Relaxed structures: F-43m CdTe(110) on Fm-3m MgO(100)

3 cells of CdTe(110) on 10 of MgO(100), with [001] along [01-3]; the film is strained by +1.4% and −4.4% in the plane and +1.0% along its normal. The learned potential PET-MAD placed the film on the substrate, for up to three pairs of terminations. DFT then relaxed up to 6 Å on each side of the interface, with the rest of the substrate held and the rest of the film rigid, and the same atoms of each slab alone.

The interface (30 Cd, 90 Mg, 90 O and 30 Te atoms), relaxed in r2SCAN+rVV10:
240
Lattice="2.9591 5.9181 0 -11.8363 5.9181 0 0 0 56" pbc="T T F"
O -1.482 1.479 7.345
O -7.4 4.438 7.345
O -4.441 4.438 7.345
O -1.482 4.438 7.345
O 1.477 4.438 7.345
O -10.359 7.397 7.345
O -7.4 7.397 7.345
O -4.441 7.397 7.345
O -1.482 7.397 7.345
O -7.4 10.357 7.345
Mg -2.962 2.959 7.361
Mg -0.003 2.959 7.361
Mg -8.88 5.918 7.361
Mg -5.921 5.918 7.361
Mg -2.962 5.918 7.361
Mg -0.003 5.918 7.361
Mg 2.956 5.918 7.361
Mg -8.88 8.877 7.361
Mg -5.921 8.877 7.361
Mg -2.962 8.877 7.361
Mg -1.482 1.479 9.45
Mg -7.4 4.439 9.45
Mg -4.441 4.439 9.45
Mg -1.482 4.439 9.45
Mg 1.477 4.439 9.45
Mg -10.359 7.397 9.45
Mg -7.4 7.397 9.45
Mg -4.441 7.397 9.45
Mg -1.482 7.398 9.45
Mg -7.4 10.357 9.45
O -2.962 2.958 9.468
O -0.003 2.958 9.468
O -8.88 5.918 9.468
O -5.921 5.918 9.468
O -2.962 5.918 9.468
O -0.003 5.918 9.468
O 2.956 5.918 9.468
O -8.88 8.877 9.468
O -5.921 8.877 9.468
O -2.962 8.877 9.468
Mg -2.961 2.959 11.544
Mg -0.002 2.959 11.544
Mg -8.879 5.918 11.544
Mg -5.92 5.918 11.544
Mg -2.961 5.918 11.544
Mg -0.002 5.918 11.544
Mg 2.957 5.918 11.544
Mg -8.879 8.877 11.544
Mg -5.92 8.877 11.544
Mg -2.961 8.877 11.544
O -1.481 1.479 11.562
O -7.4 4.438 11.562
O -4.44 4.438 11.562
O -1.481 4.438 11.562
O 1.478 4.438 11.562
O -10.359 7.397 11.562
O -7.4 7.397 11.562
O -4.44 7.397 11.562
O -1.481 7.397 11.562
O -7.4 10.356 11.562
O 0 0 13.644
Mg -1.48 1.48 13.644
O -5.918 2.959 13.644
O -2.959 2.959 13.644
O 0 2.959 13.644
Mg -7.398 4.439 13.644
Mg -4.439 4.439 13.644
Mg -1.48 4.439 13.644
Mg 1.479 4.439 13.644
O -8.877 5.918 13.644
O -5.918 5.918 13.644
O -2.959 5.918 13.644
O 0 5.918 13.644
Mg -10.357 7.398 13.644
Mg -7.398 7.398 13.644
Mg -4.439 7.398 13.644
Mg -1.479 7.398 13.644
O -8.877 8.877 13.644
O -5.918 8.877 13.644
Mg -7.398 10.357 13.644
Mg 0 0 15.736
O -1.48 1.48 15.736
Mg -5.918 2.959 15.736
Mg -2.959 2.959 15.736
Mg 0 2.959 15.736
O -7.398 4.439 15.736
O -4.439 4.439 15.736
O -1.48 4.439 15.736
O 1.479 4.439 15.736
Mg -8.877 5.918 15.736
Mg -5.918 5.918 15.736
Mg -2.959 5.918 15.736
Mg 0 5.918 15.736
O -10.357 7.398 15.736
O -7.398 7.398 15.736
O -4.439 7.398 15.736
O -1.479 7.398 15.736
Mg -8.877 8.877 15.736
Mg -5.918 8.877 15.736
O -7.398 10.357 15.736
O 0 0 17.829
Mg -1.48 1.48 17.829
O -5.918 2.959 17.829
O -2.959 2.959 17.829
O 0 2.959 17.829
Mg -7.398 4.439 17.829
Mg -4.439 4.439 17.829
Mg -1.48 4.439 17.829
Mg 1.479 4.439 17.829
O -8.877 5.918 17.829
O -5.918 5.918 17.829
O -2.959 5.918 17.829
O 0 5.918 17.829
Mg -10.357 7.398 17.829
Mg -7.398 7.398 17.829
Mg -4.439 7.398 17.829
Mg -1.479 7.398 17.829
O -8.877 8.877 17.829
O -5.918 8.877 17.829
Mg -7.398 10.357 17.829
Mg 0.001 0 19.927
O -1.48 1.48 19.93
Mg -5.918 2.96 19.929
Mg -2.959 2.96 19.928
Mg -0.001 2.958 19.927
O -7.398 4.438 19.931
O -4.438 4.439 19.932
O -1.479 4.439 19.931
O 1.479 4.439 19.93
Mg -8.877 5.917 19.927
Mg -5.918 5.918 19.929
Mg -2.96 5.918 19.93
Mg -0.001 5.919 19.927
O -10.356 7.397 19.929
O -7.397 7.397 19.931
O -4.438 7.398 19.933
O -1.481 7.399 19.932
Mg -8.876 8.876 19.926
Mg -5.917 8.877 19.93
O -7.398 10.356 19.931
O 0.002 0.005 22.029
Mg -1.48 1.479 22.031
O -5.918 2.963 22.031
O -2.957 2.963 22.031
O -0.002 2.954 22.026
Mg -7.399 4.436 22.035
Mg -4.438 4.44 22.035
Mg -1.479 4.44 22.033
Mg 1.479 4.44 22.023
O -8.879 5.917 22.028
O -5.918 5.916 22.029
O -2.96 5.915 22.035
O -0.001 5.92 22.025
Mg -10.356 7.396 22.029
Mg -7.396 7.399 22.031
Mg -4.438 7.399 22.038
Mg -1.481 7.399 22.032
O -8.878 8.874 22.023
O -5.918 8.878 22.035
Mg -7.397 10.355 22.033
Mg -2.961 2.958 24.113
Mg 0.004 2.957 24.105
O 1.475 4.439 24.109
Mg -8.878 5.913 24.108
Mg -5.921 5.921 24.107
Mg -2.957 5.924 24.132
Mg -0.001 5.921 24.11
Mg 2.958 5.915 24.119
O -7.408 7.393 24.142
O -1.472 7.405 24.132
Mg -8.875 8.88 24.104
Mg -5.918 8.879 24.141
Mg -2.96 8.874 24.119
O -1.478 1.48 24.172
O -7.395 4.442 24.165
O -4.442 4.44 24.181
O -1.474 4.431 24.166
O -10.354 7.397 24.176
O -4.438 7.396 24.151
O -7.402 10.359 24.155
Te 1.639 4.195 27.316
Te -6.288 8.075 27.319
Te -2.321 6.139 27.356
Cd -0.985 3.856 28.074
Cd -4.938 5.806 28.085
Cd -8.915 7.81 28.085
Cd 2.221 5.35 29.781
Cd -1.716 7.359 29.791
Cd -5.684 9.29 29.753
Te -1.913 2.001 29.892
Te -5.889 3.976 29.906
Te -9.816 5.942 29.897
Cd -1.195 3.462 32.183
Te 1.549 4.022 32.183
Cd -5.141 5.435 32.183
Te -2.396 5.995 32.183
Cd -9.086 7.408 32.183
Te -6.342 7.967 32.183
Te -1.903 2.049 34.514
Te -5.849 4.022 34.514
Cd 2.257 5.435 34.514
Te -9.794 5.995 34.514
Cd -1.688 7.408 34.514
Cd -5.634 9.381 34.514
Cd -1.195 3.462 36.845
Te 1.549 4.022 36.846
Cd -5.141 5.435 36.845
Te -2.396 5.995 36.846
Cd -9.086 7.408 36.845
Te -6.342 7.967 36.846
Te -1.903 2.049 39.177
Te -5.849 4.022 39.177
Cd 2.257 5.435 39.176
Te -9.794 5.995 39.177
Cd -1.688 7.408 39.176
Cd -5.634 9.381 39.176
Cd -1.195 3.462 41.508
Te 1.549 4.022 41.508
Cd -5.141 5.435 41.508
Te -2.396 5.995 41.508
Cd -9.086 7.408 41.508
Te -6.342 7.967 41.508
Te -1.903 2.049 43.839
Te -5.849 4.022 43.839
Cd 2.257 5.435 43.839
Te -9.794 5.995 43.839
Cd -1.688 7.408 43.839
Cd -5.634 9.381 43.839
Te 1.515 3.968 46.11
Te -2.431 5.941 46.11
Te -6.376 7.914 46.11
Cd -1.24 3.389 46.264
Cd -5.185 5.361 46.264
Cd -9.131 7.334 46.264
Cd 2.464 5.862 47.866
Cd -1.482 7.835 47.866
Cd -5.427 9.807 47.866
Te -1.84 2.191 48.718
Te -5.785 4.164 48.718
Te -9.731 6.136 48.718

The strained slab of F-43m CdTe(110) alone (30 Cd and 30 Te atoms), relaxed in r2SCAN+rVV10:
60
Lattice="2.9591 5.9181 0 -11.8363 5.9181 0 0 0 34.56" pbc="T T F"
Te 1.586 4.152 6.573
Te -2.359 6.125 6.573
Te -6.305 8.098 6.573
Cd -1.015 3.878 7.425
Cd -4.96 5.851 7.425
Cd -8.906 7.824 7.425
Cd 2.186 5.35 9.027
Cd -1.76 7.323 9.027
Cd -5.705 9.296 9.027
Te -1.964 1.984 9.181
Te -5.91 3.957 9.181
Te -9.855 5.93 9.181
Cd -1.221 3.451 11.452
Te 1.523 4.011 11.452
Cd -5.167 5.424 11.452
Te -2.423 5.984 11.452
Cd -9.112 7.397 11.452
Te -6.368 7.956 11.452
Te -1.93 2.038 13.783
Te -5.875 4.011 13.783
Cd 2.231 5.424 13.783
Te -9.82 5.984 13.783
Cd -1.715 7.397 13.783
Cd -5.66 9.37 13.783
Cd -1.221 3.451 16.114
Te 1.523 4.011 16.114
Cd -5.167 5.424 16.114
Te -2.423 5.984 16.114
Cd -9.112 7.397 16.114
Te -6.368 7.956 16.114
Te -1.93 2.038 18.446
Te -5.875 4.011 18.446
Cd 2.231 5.424 18.445
Te -9.82 5.984 18.446
Cd -1.715 7.397 18.445
Cd -5.66 9.37 18.445
Cd -1.221 3.451 20.776
Te 1.523 4.011 20.777
Cd -5.167 5.424 20.776
Te -2.423 5.984 20.777
Cd -9.112 7.397 20.776
Te -6.368 7.956 20.777
Te -1.93 2.038 23.108
Te -5.875 4.011 23.108
Cd 2.231 5.424 23.108
Te -9.82 5.984 23.108
Cd -1.715 7.397 23.108
Cd -5.66 9.37 23.108
Te 1.488 3.957 25.379
Te -2.457 5.93 25.379
Te -6.403 7.903 25.379
Cd -1.266 3.378 25.532
Cd -5.212 5.35 25.532
Cd -9.157 7.323 25.532
Cd 2.437 5.851 27.135
Cd -1.508 7.824 27.135
Cd -5.454 9.797 27.135
Te -1.866 2.18 27.987
Te -5.812 4.153 27.987
Te -9.757 6.125 27.987
